Relaxed structures: Ta(110) on Ta2O5(100) (B-type pentoxide structure)

The metal film is strained to fit the substrate, and the learned potential PET-MAD placed it. DFT then relaxed the substrate's upper half and the film's two nearest planes, with the rest of the film rigid.

The substrate's slab alone (60 O and 24 Ta atoms), relaxed in r2SCAN+rVV10:
84
Lattice="4.8457 5.5122 0 -9.6915 5.5122 0 0 0 31.1534" pbc="T T F"
O 0.147 0.429 5.5
O -4.989 3.185 5.5
O -0.143 3.185 5.5
O -4.699 5.942 5.5
O 0.146 5.942 5.5
O -4.989 8.697 5.5
Ta -1.078 1.677 6.302
O -2.555 2.927 6.341
O 2.29 2.927 6.341
Ta -3.766 4.433 6.303
Ta 1.08 4.433 6.303
O -7.133 5.682 6.339
O -2.287 5.682 6.339
O 2.559 5.682 6.339
Ta -5.924 7.189 6.302
Ta -1.078 7.189 6.302
O -2.555 8.439 6.341
Ta -3.766 9.945 6.303
O -0.487 1.773 8.095
O -4.359 4.529 8.094
O 0.487 4.529 8.094
O -5.333 7.285 8.095
O -0.487 7.285 8.095
O -4.359 10.042 8.094
O -2.145 3.645 9.439
O 2.701 3.645 9.439
O -7.547 6.401 9.439
O -2.701 6.401 9.439
O 2.145 6.401 9.439
O -2.145 9.157 9.439
Ta -1.196 2.117 9.828
Ta -8.495 4.873 9.827
Ta -3.649 4.873 9.827
Ta 1.196 4.873 9.827
Ta -6.042 7.629 9.828
Ta -1.196 7.629 9.828
O -0.35 0.32 10.637
O -4.495 3.076 10.637
O 0.35 3.076 10.637
O -5.196 5.832 10.637
O -0.35 5.832 10.637
O -4.496 8.588 10.637
O -2.073 2.011 11.747
O -7.619 4.767 11.747
O -2.773 4.767 11.747
O 2.073 4.767 11.747
O -6.918 7.523 11.747
O -2.073 7.523 11.747
Ta -3.619 2.971 12.556
Ta 1.227 2.971 12.556
Ta -6.073 5.727 12.556
Ta -1.227 5.727 12.556
Ta 3.619 5.727 12.556
Ta -3.619 8.483 12.556
O 0.277 1.443 12.945
O -5.123 4.199 12.945
O -0.277 4.199 12.945
O -4.568 6.955 12.945
O 0.277 6.955 12.945
O -5.123 9.711 12.945
O -2.909 3.311 14.289
O 1.937 3.311 14.289
O -6.782 6.067 14.289
O -1.936 6.067 14.289
O 2.909 6.067 14.289
O -2.909 8.824 14.289
O -0.132 2.155 16.042
O -4.711 4.912 16.042
O 0.135 4.912 16.042
O -4.978 7.668 16.042
O -0.132 7.668 16.042
O -4.711 10.424 16.042
Ta -3.5 3.406 16.079
Ta 1.345 3.406 16.079
Ta -6.19 6.162 16.079
Ta -1.344 6.162 16.079
Ta 3.502 6.162 16.079
Ta -3.5 8.918 16.079
O -2.566 1.897 16.882
O -7.122 4.653 16.882
O -2.276 4.653 16.882
O 2.569 4.653 16.882
O -7.412 7.409 16.882
O -2.566 7.409 16.882

The strained film alone (40 Ta atoms), relaxed in r2SCAN+rVV10:
40
Lattice="4.8457 5.5122 0 -9.6915 5.5122 0 0 0 31.1534" pbc="T T F"
Ta 0.471 0.865 19.171
Ta -4.375 3.621 19.171
Ta -1.468 3.621 19.171
Ta 1.44 3.621 19.171
Ta -6.314 6.377 19.171
Ta -3.406 6.377 19.171
Ta -0.499 6.377 19.171
Ta 2.409 6.377 19.171
Ta -5.344 9.133 19.171
Ta -2.437 9.133 19.171
Ta -3.406 2.242 21.338
Ta -0.498 2.242 21.338
Ta -8.251 4.998 21.338
Ta -5.344 4.998 21.338
Ta -2.436 4.998 21.338
Ta 0.471 4.998 21.338
Ta 3.378 4.998 21.338
Ta -7.282 7.754 21.338
Ta -4.375 7.755 21.338
Ta -1.467 7.754 21.338
Ta 0.472 0.864 23.593
Ta -4.374 3.62 23.593
Ta -1.466 3.62 23.593
Ta 1.441 3.62 23.593
Ta -6.312 6.376 23.593
Ta -3.405 6.376 23.593
Ta -0.497 6.376 23.593
Ta 2.41 6.376 23.593
Ta -5.343 9.132 23.593
Ta -2.436 9.132 23.593
Ta -3.405 2.242 25.924
Ta -0.497 2.242 25.924
Ta -8.25 4.998 25.924
Ta -5.343 4.998 25.924
Ta -2.436 4.998 25.924
Ta 0.472 4.998 25.924
Ta 3.379 4.998 25.924
Ta -7.281 7.754 25.924
Ta -4.374 7.754 25.924
Ta -1.466 7.754 25.924
